Relaxed surfaces of PbCaMg7Si7F48 (R3)

Miller indices refer to the conventional cell with roughly a = 10.0 Å, c = 26.0 Å. A slab's termination, or an adsorbate's site, needn't be the most stable one. Unless it was free, the lattice is the bulk crystal's, which may come from another functional.

A (01-12) slab (2 Ca, 96 F, 14 Mg, 2 Pb and 14 Si atoms), relaxed in r2SCAN with the first 56 atoms held:
128
Lattice="9.9991 0 0 0 10.4487 0 0 0 29.2371" pbc="T T F"
F 0.953 1.745 12.323
F 1.656 9.378 12.29
F 5.897 1.409 12.354
F 6.371 9.45 12.382
F 1.366 4.298 12.548
F 6.356 4.276 12.466
F 5.882 6.617 12.472
F 0.902 6.63 12.572
Si 5.022 10.444 12.719
Pb 0 0.003 12.816
Mg 2.569 2.677 12.811
Mg 7.431 2.678 12.809
Si 5 5.221 12.812
Mg 2.567 7.764 12.816
Mg 7.429 7.766 12.812
Si 9.98 5.229 12.897
F 3.664 0.972 13.093
F 4.13 9.045 13.117
F 4.119 3.821 13.152
F 9.075 3.811 13.187
F 3.644 6.166 13.153
F 8.599 6.165 13.225
F 9.037 8.714 13.292
F 8.334 1.063 13.352
F 5.557 0.111 14.295
F 5.472 5.321 14.428
F 0.434 5.306 14.509
F 0.713 0.151 14.728
F 2.017 2.766 14.764
F 7.068 2.8 14.808
F 1.98 7.873 14.761
F 7.044 7.921 14.813
F 3.353 4.296 16.045
F 3.237 9.406 16.035
F 8.907 1.881 16.098
F 3.812 1.993 16.082
F 8.467 4.255 16.095
F 8.899 7.046 16.067
F 3.825 7.089 16.068
F 8.431 9.415 16.119
Mg 5.002 5.439 16.324
Ca 5 0.19 16.403
Si 2.452 2.9 16.409
Si 7.566 2.883 16.436
Mg 0 5.445 16.423
Si 2.422 7.999 16.407
Si 7.555 7.977 16.44
Mg 9.998 0.219 16.518
F 1.098 3.84 16.721
F 6.648 6.56 16.741
F 1.566 1.493 16.78
F 6.688 1.514 16.805
F 6.201 3.858 16.753
F 1.573 6.593 16.751
F 1.045 8.932 16.767
F 6.205 8.873 16.839
F 5.64 4.861 7.414
F 6.917 7.595 7.642
F 6.857 2.234 7.689
F 1.946 2.424 7.744
F 2.036 7.443 7.696
F 3.821 1.333 8.836
F 3.53 9.006 8.805
F 8.438 9.032 8.818
F 8.771 1.34 8.857
F 8.338 3.69 8.874
F 8.755 6.694 8.883
F 3.463 3.745 9.031
F 3.884 6.616 8.975
Ca 0.081 4.989 9.084
Si 7.4 2.338 9.222
Mg 5.036 4.995 9.221
Si 2.568 7.653 9.219
Si 7.423 7.677 9.186
Mg 9.957 10.233 9.205
Si 2.516 2.348 9.265
Mg 4.95 10.254 9.295
F 1.235 8.738 9.516
F 1.55 0.928 9.565
F 6.507 0.94 9.629
F 6.501 6.321 9.644
F 6.143 8.742 9.562
F 6.113 3.344 9.703
F 1.228 3.287 9.84
F 1.638 6.353 9.777
F 7.907 7.788 10.846
F 3.077 2.313 10.889
F 7.948 2.413 10.87
F 3.066 7.841 10.856
F 9.212 10.267 10.958
F 4.53 5.119 11.21
F 4.485 10.321 11.153
F 9.525 5.157 11.287
F 2.936 3.015 18.05
F 2.937 8.108 18.039
F 8.016 3.002 18.075
F 8.03 8.037 18.071
F 4.569 5.526 18.284
F 9.594 5.527 18.382
F 9.498 0.305 18.474
F 4.548 0.33 18.561
F 0.874 1.785 19.714
F 1.356 4.581 19.678
F 0.944 7.01 19.666
F 1.302 9.842 19.686
F 5.967 1.751 19.835
F 6.31 9.787 19.815
Mg 2.413 2.902 19.898
Mg 7.591 2.896 19.941
Mg 2.42 8.306 19.885
Mg 7.598 8.274 19.927
Si 0.012 5.603 20.034
Si 9.98 0.382 20.121
Si 4.966 0.378 20.19
F 9.053 4.198 20.283
F 8.647 6.615 20.277
F 3.607 1.415 20.411
F 8.623 1.36 20.436
Pb 4.83 5.591 20.364
F 9.038 9.437 20.421
F 3.946 9.456 20.405
F 6.115 7.273 20.618
F 6.478 4.279 20.673
F 3.275 6.928 20.922
F 3.6 3.971 20.979
F 0.42 5.674 21.593
F 0.477 0.45 21.654
F 5.362 0.422 21.747

A (01-12) slab (2 Ca, 96 F, 14 Mg, 2 Pb and 14 Si atoms), relaxed in r2SCAN with the first 56 atoms held:
128
Lattice="9.9991 0 0 0 10.4487 0 0 0 29.2359" pbc="T T F"
F 3.353 5.176 12.434
F 3.237 10.286 12.424
F 8.907 2.761 12.488
F 3.812 2.873 12.471
F 8.467 5.135 12.484
F 8.899 7.926 12.457
F 3.825 7.969 12.458
F 8.431 10.295 12.508
Mg 5.002 6.318 12.713
Ca 5 1.07 12.793
Si 2.452 3.78 12.798
Si 7.566 3.762 12.825
Mg 0 6.325 12.813
Si 2.422 8.879 12.797
Si 7.555 8.857 12.829
Mg 9.998 1.099 12.907
F 1.098 4.72 13.111
F 6.201 4.738 13.143
F 6.648 7.44 13.131
F 1.573 7.473 13.14
F 1.566 2.373 13.17
F 6.688 2.394 13.194
F 1.045 9.811 13.157
F 6.205 9.752 13.229
F 2.896 3.875 14.444
F 2.904 9.017 14.436
F 8.046 3.836 14.456
F 4.306 6.395 14.508
F 8.057 8.953 14.453
F 9.526 6.421 14.728
F 9.524 1.214 14.802
F 4.499 1.257 14.908
F 6.656 5.474 15.898
F 5.952 8.289 15.93
F 1.372 5.546 15.989
F 0.897 7.953 15.961
F 1.356 0.371 16.073
F 0.883 2.713 16.079
F 6.365 0.394 16.155
F 5.901 2.726 16.179
Si 0.023 6.539 16.326
Si 0 1.316 16.419
Mg 2.43 3.862 16.419
Mg 7.567 3.859 16.423
Pb 5 6.547 16.423
Mg 2.432 9.222 16.416
Mg 7.569 9.221 16.418
Si 4.981 1.324 16.504
F 9.13 5.141 16.724
F 8.664 7.516 16.7
F 3.599 2.261 16.832
F 8.644 2.261 16.761
F 4.075 10.355 16.794
F 9.118 10.365 16.759
F 4.037 4.81 16.899
F 3.334 7.607 16.959
F 4.521 0.885 7.532
F 4.538 6.047 7.577
F 9.641 6.072 7.614
F 1.432 2.578 8.259
F 1.719 10.021 8.275
F 8.56 2.255 8.593
F 8.906 9.718 8.695
F 6.331 10.305 8.747
F 5.988 2.327 8.79
F 6.394 5.17 8.812
F 5.967 7.537 8.793
Pb 0.21 0.944 8.878
F 1.016 7.52 8.947
F 1.39 5.145 8.988
Si 5.017 0.924 9.059
Si 5.032 6.147 9.109
Si 0.01 6.152 9.183
Mg 7.423 3.631 9.296
Mg 2.573 8.665 9.346
Mg 7.402 8.701 9.301
Mg 2.604 3.642 9.353
F 3.709 1.971 9.524
F 4.148 4.745 9.538
F 9.037 4.767 9.524
F 3.705 7.14 9.519
F 8.655 7.179 9.495
F 4.053 9.989 9.49
F 5.555 0.969 10.655
F 0.379 6.234 10.845
F 5.502 6.25 10.757
F 0.47 1.017 10.959
F 1.973 3.625 11.167
F 7.089 3.629 11.187
F 1.939 8.78 11.16
F 7.075 8.836 11.189
F 0.529 6.659 17.919
F 0.468 1.417 18.021
F 5.473 1.394 18.085
F 6.885 3.95 18.327
F 5.8 6.749 18.275
F 2.076 4.104 18.39
F 2.125 9.346 18.412
F 6.949 9.339 18.356
F 8.278 5.497 19.372
F 8.399 0.368 19.545
F 3.913 3.09 19.535
F 8.769 3.12 19.518
F 8.748 8.438 19.54
F 3.535 0.347 19.682
F 3.53 5.51 19.72
F 3.881 8.357 19.744
Mg 5.05 1.559 19.941
Si 7.459 4.128 19.949
Mg 9.975 1.551 20.012
Si 2.601 4.059 20.036
Mg 5.04 6.778 20.027
Si 7.48 9.46 19.997
Ca 9.944 6.702 20.112
Si 2.561 9.448 20.079
F 1.624 2.682 20.228
F 1.211 0 20.295
F 6.149 0.01 20.348
F 6.114 5.143 20.331
F 6.521 2.778 20.395
F 1.289 5.032 20.449
F 1.609 8.087 20.393
F 6.508 8.074 20.396
F 8.075 4.356 21.441
F 8.024 9.515 21.532
F 3.142 4.014 21.564
F 3.021 9.557 21.632
F 9.41 1.648 21.832

A (0001) slab (2 Ca, 96 F, 14 Mg, 2 Pb and 14 Si atoms), relaxed in r2SCAN with the first 65 atoms held:
128
Lattice="9.9991 0 0 -4.9995 8.6595 0 0 0 32.4985" pbc="T T F"
Ca 0 5.773 11.889
Mg 2.569 1.482 11.976
Mg 7.431 1.484 11.976
Mg 4.998 5.693 11.976
F -0.924 1.795 13.129
F 4.119 1.829 13.118
F 6.356 2.653 13.118
F 4.524 4.178 13.118
F 3.907 6.961 13.129
F -2.983 8.562 13.129
F 1.366 2.596 13.183
F -0.5 4.113 13.213
F -3.434 6.178 13.183
F 1.688 6.17 13.213
F -1.188 7.036 13.213
F 2.068 8.544 13.183
Si 5 2.886 14.097
Si -0.019 2.82 14.151
Si 2.567 7.233 14.151
Si -2.548 7.266 14.151
F 0.434 1.519 15.106
F 5.472 1.594 15.073
F -1.4 3.064 15.112
F 3.644 3.124 15.073
F 0.902 3.865 15.139
F 5.882 3.942 15.073
F -2.103 5.946 15.139
F 3.046 5.915 15.112
F -3.901 7.524 15.106
F 1.201 7.508 15.139
F -1.646 8.34 15.112
F 3.467 8.276 15.106
Mg 5.002 0.079 16.219
Mg 2.567 4.288 16.219
Mg 7.429 4.293 16.219
Mg 0 0 16.279
F -0.962 4.416 17.274
F 1.656 5.618 17.274
F -0.694 7.285 17.274
F 1.573 0.362 17.417
F 6.648 0.351 17.385
F 8.899 1.181 17.417
F 1.98 2.727 17.385
F 6.371 5.581 17.385
F 4.526 7.116 17.417
F 3.825 1.204 17.453
F 7.044 2.71 17.453
F 4.13 4.745 17.453
Si 2.422 1.424 18.399
Si 7.555 1.385 18.399
Si 5.022 5.85 18.399
Pb 0 5.773 18.459
F 2.904 0.134 19.42
F 8.057 0.085 19.376
F 6.205 1.547 19.366
F 1.045 1.639 19.376
F 8.431 2.448 19.42
F 3.237 2.512 19.366
F 5.557 4.6 19.366
F 3.664 6.078 19.42
F 5.897 6.935 19.376
F 0.713 4.261 19.639
F -1.666 5.912 19.639
F 0.953 7.146 19.639
Ca 5 2.886 20.598
F 3.965 7.034 8.109
F -0.8 1.624 8.431
F -3.518 8.403 8.477
F 1.835 3.181 8.76
F 6.699 3.168 8.816
F -3.146 5.624 8.781
F 1.679 8.619 8.764
F 4.49 1.242 8.872
F 4.045 4.245 8.893
F -1.146 4.302 8.9
F -0.626 7.565 8.864
F 1.911 5.533 9.114
Pb 4.571 8.454 9.315
Mg 0.087 2.935 9.549
Si 5.333 0.117 9.6
Mg -2.429 7.326 9.627
Si 2.708 4.273 9.738
Si 7.344 4.314 9.692
F 0.662 1.325 10.57
F -1.883 5.643 10.7
F 5.663 7.132 10.68
F 3.223 0.051 10.819
F 5.875 1.244 10.764
F 3.091 2.96 10.775
F 8.143 3.127 10.788
F 1.008 4.114 10.805
F 6.103 4.443 10.819
F 0.604 7.64 10.796
F 8.322 0.112 10.913
F 3.331 5.299 10.977
Mg -0.04 2.794 20.702
Mg -2.646 7.251 20.703
Mg 2.588 7.298 20.661
F 1.628 0.023 21.781
F 4.205 1.132 21.849
F -0.562 1.266 21.837
F 6.772 3.332 21.816
F -0.808 4.284 21.762
F 3.758 4.293 21.797
F 4.1 7.64 21.799
F 1.303 8.487 21.783
F 1.719 3.04 21.89
F -3.048 5.647 21.869
F 1.774 5.612 21.863
F -0.813 7.366 21.877
Si 2.555 4.382 22.934
Mg -0.077 5.679 22.872
Si 0.044 8.633 22.903
Si 9.68 0.046 23.011
Mg 2.405 1.353 22.972
Si 7.243 4.395 23.024
F 5.74 1.14 23.723
F 5.476 7.507 23.69
F 3.603 0.041 23.802
F 8.352 0.209 23.829
F 0.668 1.183 23.802
F 3.102 3.025 23.762
F 8.034 3.228 23.779
F 1.1 4.403 23.77
F 5.894 4.538 23.821
F -1.769 5.546 23.783
F 3.237 5.498 23.825
F 0.577 7.311 23.768

A (10-11) slab (2 Ca, 96 F, 14 Mg, 2 Pb and 14 Si atoms), relaxed in r2SCAN with the first 72 atoms held:
128
Lattice="9.9991 0 0 -4.9995 9.175 0 0 0 33.0108" pbc="T T F"
F 3.237 1.89 12.374
F 8.431 1.961 12.418
F 0.883 6.54 12.368
F 5.901 6.627 12.42
F 7.044 0.012 12.788
F -0.476 4.61 12.759
F 4.499 4.721 12.79
F -3.02 9.116 12.794
F -1.355 6.798 13.144
F 1.045 2.173 13.199
F 3.599 6.854 13.189
F 6.205 2.193 13.29
Si 2.422 1.314 13.711
Si 7.555 1.326 13.748
Si 0 5.946 13.676
Si 4.981 6.017 13.723
F 3.825 0.486 14.217
F 1.356 5.09 14.206
F 6.365 5.169 14.239
F 8.899 0.459 14.25
F 2.904 2.689 14.614
F 0.472 7.279 14.596
F 8.057 2.662 14.675
F 5.433 7.334 14.657
F 1.573 0.717 15.028
F 6.648 0.689 15.049
F -0.881 5.349 14.988
F 4.075 5.37 15.017
Mg 2.432 4.373 15.675
Mg 7.569 4.374 15.677
Mg 0.003 8.843 15.673
Mg 5 8.925 15.73
F 5.952 3.415 16.109
F 0.897 3.232 16.393
F -1.646 7.918 16.4
F 3.467 7.932 16.463
F 4.306 1.127 16.722
F -0.473 1.316 16.837
F -2.983 5.965 16.813
F 2.068 6.022 16.813
F -1.335 3.544 17.192
F -3.901 8.169 17.176
F 1.201 8.205 17.182
F 3.334 3.803 17.281
Si 0.023 2.646 17.73
Si -2.548 7.343 17.723
Pb 5 2.727 17.784
Si 2.567 7.353 17.753
F -1.188 6.525 18.235
F 6.656 1.651 18.304
F 1.372 1.768 18.304
F 3.907 6.469 18.333
F 0.557 3.957 18.612
F -2.103 8.696 18.664
F 3.046 8.681 18.702
F 5.712 4.323 18.848
F -0.87 2.096 19.076
F -3.434 6.766 19.059
F 1.688 6.798 19.058
F 4.037 2.029 19.444
Mg 2.43 1.067 19.894
Mg 7.567 1.068 19.899
Ca 0 5.665 19.851
Mg 4.998 5.773 19.899
F 0.883 0.09 20.588
F 5.901 0.176 20.639
F -1.763 4.614 20.594
F 3.431 4.686 20.638
F 2.044 2.736 21.008
F 6.979 2.666 21.013
F 4.524 7.334 20.978
F -0.5 7.445 21.01
F 3.218 5.335 8.21
F 5.966 0.395 8.382
F -1.73 5.166 8.418
F 2.086 3.273 8.599
F -0.978 8.214 8.609
F 0.975 5.323 8.928
Pb -0.012 0.025 9.12
F 6.794 3.256 9.123
Mg -0.454 6.467 9.148
F 3.972 1.355 9.44
Si 2.444 4.619 9.482
F 6.174 5.558 9.478
Si 4.969 0.086 9.633
Si 7.438 4.579 9.8
F 0.896 7.783 9.987
F 3.853 3.976 10.062
F -3.468 8.136 10.116
F -1.112 3.776 10.212
F 2.728 6.013 10.445
F 0.473 1.562 10.496
F -1.718 6.078 10.588
F 5.931 0.913 10.716
F 3.65 8.551 10.655
F 1.565 3.994 10.832
F -0.997 8.68 10.961
F 6.873 4.234 11.332
Ca 5.056 2.875 11.491
Mg 0.006 2.991 11.691
Mg 2.431 7.536 11.692
Mg -2.52 7.587 11.714
F 3.576 0.38 21.423
F 8.652 0.353 21.38
F 6.068 4.963 21.421
F 1.264 4.909 21.57
Si 7.39 4.022 21.928
Si 5.001 8.665 21.89
Si -0.012 8.777 21.946
Si 2.648 4 21.975
F -1.127 3.211 22.391
F 3.936 3.155 22.425
F -3.647 7.805 22.416
F 1.357 7.792 22.407
F 0.48 0.802 22.849
F -1.987 5.408 22.81
F 5.477 0.792 22.909
F 3.131 5.35 22.945
F 4.107 8.066 23.213
F 1.727 3.408 23.319
F 6.653 3.507 23.258
F -0.891 8.062 23.264
Mg 0.092 2.513 23.658
Mg -2.416 7.03 23.681
Mg 2.545 7.012 23.657
F 1.664 6.801 25.234
F -3.32 7.103 25.255
F -0.46 2.357 25.382

A (02-21) slab (3 Ca, 144 F, 21 Mg, 3 Pb and 21 Si atoms), relaxed in r2SCAN with the first 71 atoms held:
192
Lattice="9.9991 0 0 -4.9995 17.6558 0 0 0 28.1183" pbc="T T F"
F 5.897 1.097 11.691
F 3.237 9.901 11.781
F -1.568 9.943 11.854
F 5.472 5.516 11.985
F -1.953 14.38 12.001
F 2.896 14.412 11.974
F 0.434 5.536 12.065
F 3.664 1.001 12.545
F 1.045 9.767 12.644
F -3.343 16.465 12.647
Si 0.023 17.612 12.602
Pb 0 0.003 12.688
F 8.334 1.19 12.744
Si -2.445 8.762 12.735
Si 2.422 8.769 12.697
F 6.205 9.743 12.734
F 1.372 16.568 12.701
F -1.1 7.76 12.776
F 3.825 7.8 12.759
F 2.017 3.321 13.336
F 7.068 3.371 13.363
F -0.476 12.129 13.388
F 4.499 12.212 13.468
F -0.87 16.498 13.537
F 1.573 7.626 13.584
F 6.648 7.592 13.59
Mg 5.002 6.398 13.667
Mg 0 6.445 13.755
Mg -2.433 15.206 13.787
Mg 2.43 15.207 13.782
F 4.037 16.268 13.832
F 3.353 5.241 13.88
F 8.467 5.225 13.942
F 0.883 14.019 13.941
F 5.557 0.706 13.993
F 5.901 14.072 14.027
F 2.904 9.565 14.136
F -1.942 9.513 14.178
F 0.713 0.92 14.372
F 1.098 5.102 14.683
F 6.201 5.131 14.705
F -1.355 13.886 14.748
Si 2.452 4.117 14.782
Si 7.566 4.111 14.814
Si 0 12.884 14.822
F 3.599 13.914 14.813
F 8.907 3.059 14.915
F 3.812 3.154 14.855
F 1.356 11.88 14.893
Si 4.981 12.926 14.897
F 6.365 11.934 14.959
F 4.306 7.201 15.274
F -0.473 7.315 15.464
F -3.02 16.101 15.517
F 2.044 16.166 15.545
F 1.566 2.984 15.697
F 6.688 3.013 15.71
F -0.881 11.745 15.706
F 4.075 11.75 15.741
F 5.952 9.512 15.798
Ca 5 1.641 15.885
Mg -2.43 10.562 15.861
Mg 2.432 10.562 15.859
Mg -0.001 1.714 15.978
F 0.897 9.217 15.963
F 3.237 0.365 16.053
F 8.431 0.408 16.126
F 2.896 4.876 16.246
F 8.046 4.845 16.272
F 0.472 13.636 16.257
F 5.433 13.656 16.337
F 2.744 0.943 7.101
F 4.105 9.305 7.091
F 7.669 1.097 7.163
F 6.33 10.05 7.434
F 5.389 14.91 7.735
Pb 0.059 9.7 8.012
Si 5.217 9.171 8.207
F 6.256 7.902 8.285
F 1.594 8.18 8.295
Si 7.378 0.583 8.625
Si 2.406 0.657 8.619
F 1.119 1.633 8.639
F -1.256 17.21 8.641
F 3.737 17.236 8.573
F 6.016 1.437 8.818
F 1.489 16.83 8.847
F -1.196 8.136 8.886
F 4.49 4.057 9.149
F 4.135 8.164 9.13
F -3.5 17.038 9.126
F -0.421 4.093 9.173
F 1.745 12.917 9.184
F -2.993 12.741 9.276
Mg 4.909 15.756 9.362
F 5.243 10.153 9.507
Mg 2.49 7.153 9.623
F -1.562 14.657 9.632
F 3.235 14.743 9.624
Mg -0.131 15.946 9.579
F 5.979 5.855 9.699
Mg 7.489 7.044 9.666
F 0.96 5.943 9.769
F 8.038 1.333 9.948
F 3.125 1.463 9.852
F 0.473 10.322 10.022
Si 4.986 4.742 10.518
F -1.338 5.813 10.535
F 3.676 5.852 10.473
Si 2.336 13.63 10.535
F -3.819 14.619 10.492
F 1.013 14.716 10.543
Si 0.029 4.758 10.583
F 3.687 12.632 10.565
Si -2.473 13.572 10.591
F 6.342 3.726 10.664
F 1.414 3.809 10.733
F -1.104 12.556 10.705
F 4.353 16.681 11.013
F -0.498 16.873 11.201
F 1.947 7.999 11.27
F 7.051 8.074 11.254
F 1.029 1.338 11.522
F -0.908 3.619 11.459
F 4.098 3.666 11.489
Ca 5.001 11.198 11.534
F 1.499 12.531 11.538
Mg 2.592 2.476 11.6
Mg 7.44 2.467 11.59
F -3.299 12.533 11.634
Mg 0.005 11.211 11.664
Si 0.046 8.099 16.837
F -1.347 9.083 16.8
F 1.064 0.237 16.92
F 1.394 7.067 16.94
F 6.678 6.951 16.997
Pb 4.99 8.086 16.978
F 3.427 9.413 17.012
F 3.94 15.839 16.991
F -1.188 15.861 16.986
Si 2.601 16.839 16.978
Si -2.57 16.864 16.959
F 6.263 0.227 17.067
F 4.498 2.976 17.562
F -3.147 11.366 17.588
F 1.99 11.394 17.667
F -0.371 2.251 17.85
F -0.81 6.918 17.775
F 1.708 15.727 17.841
F -3.448 15.755 17.862
Mg 0.056 14.605 18.047
F 0.88 4.166 18.125
Mg 2.333 5.61 18.121
Mg 7.546 5.681 18.145
Mg 5.022 14.507 18.086
F 3.883 6.821 18.162
F 0.482 8.825 18.294
F 3.923 12.704 18.266
F -1.324 13.168 18.264
F 5.876 4.714 18.43
F -2.035 17.627 18.374
F 3.158 17.553 18.45
F 5.604 9.186 18.614
Mg 5.219 11.112 18.651
F 6.418 2.441 18.84
F 1.513 13.412 18.762
F -3.561 13.339 18.953
Si -0.08 3.229 19.122
Si 4.949 3.406 19.124
F -1.226 4.368 19.162
F 3.558 4.373 19.184
Si 2.425 12.077 19.17
F -1.311 10.997 19.255
F 3.498 10.749 19.438
Si -2.258 12.3 19.354
F -0.446 15.742 19.507
F 1.291 6.331 19.611
Mg 7.352 1.055 19.728
F 4.171 2.002 19.67
F 4.146 15.029 19.678
F 7.764 6.683 19.789
F 8.907 2.189 20.037
Ca -0.343 7.644 19.97
F 1.261 11.34 20.02
Mg -0.854 17.553 20.012
F 6.509 11.35 20.07
F 1.031 3.111 20.218
F 5.968 0.199 20.539
F 3.059 12.869 20.478
F 5.464 3.794 20.601
F -1.771 13.018 20.675
F -2.126 17.564 21.377

A (02-21) slab (3 Ca, 144 F, 21 Mg, 3 Pb and 21 Si atoms), relaxed in r2SCAN with the first 71 atoms held:
192
Lattice="9.9991 0 0 -4.9995 17.6558 0 0 0 28.1183" pbc="T T F"
F 5.897 1.097 11.691
F 3.237 9.901 11.781
F -1.568 9.943 11.854
F 5.472 5.516 11.985
F -1.953 14.38 12.001
F 2.896 14.412 11.974
F 0.434 5.536 12.065
F 3.664 1.001 12.545
F 1.045 9.767 12.644
F -3.343 16.465 12.647
Si 0.023 17.612 12.602
Pb 0 0.003 12.688
F 8.334 1.19 12.744
Si -2.445 8.762 12.735
Si 2.422 8.769 12.697
F 6.205 9.743 12.734
F 1.372 16.568 12.701
F -1.1 7.76 12.776
F 3.825 7.8 12.759
F 2.017 3.321 13.336
F 7.068 3.371 13.363
F -0.476 12.129 13.388
F 4.499 12.212 13.468
F -0.87 16.498 13.537
F 1.573 7.626 13.584
F 6.648 7.592 13.59
Mg 5.002 6.398 13.667
Mg 0 6.445 13.755
Mg -2.433 15.206 13.787
Mg 2.43 15.207 13.782
F 4.037 16.268 13.832
F 3.353 5.241 13.88
F 8.467 5.225 13.942
F 0.883 14.019 13.941
F 5.557 0.706 13.993
F 5.901 14.072 14.027
F 2.904 9.565 14.136
F -1.942 9.513 14.178
F 0.713 0.92 14.372
F 1.098 5.102 14.683
F 6.201 5.131 14.705
F -1.355 13.886 14.748
Si 2.452 4.117 14.782
Si 7.566 4.111 14.814
Si 0 12.884 14.822
F 3.599 13.914 14.813
F 8.907 3.059 14.915
F 3.812 3.154 14.855
F 1.356 11.88 14.893
Si 4.981 12.926 14.897
F 6.365 11.934 14.959
F 4.306 7.201 15.274
F -0.473 7.315 15.464
F -3.02 16.101 15.517
F 2.044 16.166 15.545
F 1.566 2.984 15.697
F 6.688 3.013 15.71
F -0.881 11.745 15.706
F 4.075 11.75 15.741
F 5.952 9.512 15.798
Ca 5 1.641 15.885
Mg -2.43 10.562 15.861
Mg 2.432 10.562 15.859
Mg -0.001 1.714 15.978
F 0.897 9.217 15.963
F 3.237 0.365 16.053
F 8.431 0.408 16.126
F 2.896 4.876 16.246
F 8.046 4.845 16.272
F 0.472 13.636 16.257
F 5.433 13.656 16.337
F 2.742 0.936 7.102
F 4.102 9.302 7.092
F 7.657 1.098 7.165
F 6.326 10.05 7.432
F 5.373 14.936 7.72
Pb 0.058 9.703 8.016
Si 5.215 9.171 8.207
F 6.256 7.903 8.287
F 1.593 8.181 8.295
Si 7.372 0.583 8.63
Si 2.404 0.655 8.621
F 1.119 1.634 8.638
F -1.257 17.208 8.645
F 3.732 17.242 8.574
F 6.008 1.437 8.821
F -1.196 8.136 8.886
F 1.486 16.831 8.856
F 4.492 4.057 9.148
F 4.135 8.164 9.131
F -3.5 17.039 9.135
F -0.419 4.093 9.173
F 1.746 12.915 9.184
F -2.987 12.724 9.286
Mg 4.906 15.758 9.359
F 5.238 10.155 9.505
Mg 2.49 7.155 9.623
F -1.561 14.649 9.63
F 3.232 14.744 9.623
Mg -0.135 15.942 9.582
F 5.98 5.855 9.699
Mg 7.489 7.045 9.666
F 0.961 5.943 9.769
F 8.031 1.338 9.95
F 3.126 1.464 9.852
F 0.475 10.32 10.025
Si 4.988 4.742 10.519
F -1.337 5.812 10.531
F 3.677 5.85 10.47
Si 2.337 13.63 10.536
F -3.819 14.61 10.484
F 1.011 14.712 10.544
Si 0.03 4.758 10.584
F 3.689 12.633 10.562
Si -2.47 13.564 10.593
F 6.342 3.726 10.663
F 1.415 3.808 10.732
F -1.097 12.555 10.713
F 4.353 16.68 11.013
F -0.498 16.873 11.201
F 1.946 7.999 11.269
F 7.051 8.074 11.254
F 1.028 1.339 11.521
F -0.908 3.62 11.458
F 4.099 3.666 11.487
Ca 5.002 11.199 11.535
F 1.503 12.528 11.538
Mg 2.592 2.474 11.602
Mg 7.439 2.468 11.593
F -3.296 12.532 11.643
Mg 0.008 11.209 11.668
Si 0.046 8.1 16.837
F -1.347 9.084 16.798
F 1.066 0.238 16.92
F 1.394 7.067 16.939
F 6.677 6.948 16.999
Pb 4.991 8.085 16.979
F 3.425 9.407 17.005
F 3.94 15.838 16.989
F -1.184 15.861 16.985
Si 2.601 16.836 16.979
Si -2.568 16.864 16.959
F 6.26 0.221 17.066
F 4.506 2.977 17.563
F -3.169 11.379 17.584
F 1.998 11.416 17.647
F -0.368 2.254 17.85
F -0.81 6.922 17.776
F 1.711 15.719 17.843
F -3.442 15.756 17.859
F 0.879 4.17 18.126
Mg 2.331 5.614 18.125
Mg 5.027 14.509 18.091
Mg 0.059 14.592 18.051
Mg 7.55 5.685 18.152
F 3.884 6.82 18.163
F 0.484 8.829 18.29
F 3.929 12.716 18.315
F -1.311 13.141 18.255
F 5.881 4.714 18.439
F -2.032 17.628 18.375
F 3.155 17.555 18.447
F 5.607 9.188 18.612
Mg 5.195 11.11 18.649
F 1.497 13.396 18.795
F 6.419 2.44 18.852
F -3.537 13.365 18.952
Si -0.08 3.23 19.123
Si 4.95 3.407 19.127
F -1.227 4.367 19.164
F 3.559 4.373 19.182
F -1.351 10.962 19.237
Si 2.394 12.042 19.188
Si -2.266 12.29 19.341
F 3.471 10.711 19.41
F -0.461 15.735 19.503
F 1.289 6.341 19.611
Mg 7.356 1.05 19.734
F 4.17 2.002 19.671
F 4.222 15.142 19.674
F 7.771 6.689 19.794
F 8.91 2.187 20.038
Ca -0.341 7.664 19.973
F 1.207 11.264 19.965
Mg -0.856 17.552 20.011
F 6.482 11.369 20.063
F 1.033 3.114 20.218
F 5.967 0.189 20.533
F 3.001 12.776 20.523
F 5.458 3.793 20.608
F -1.752 12.986 20.665
F -2.115 17.586 21.389
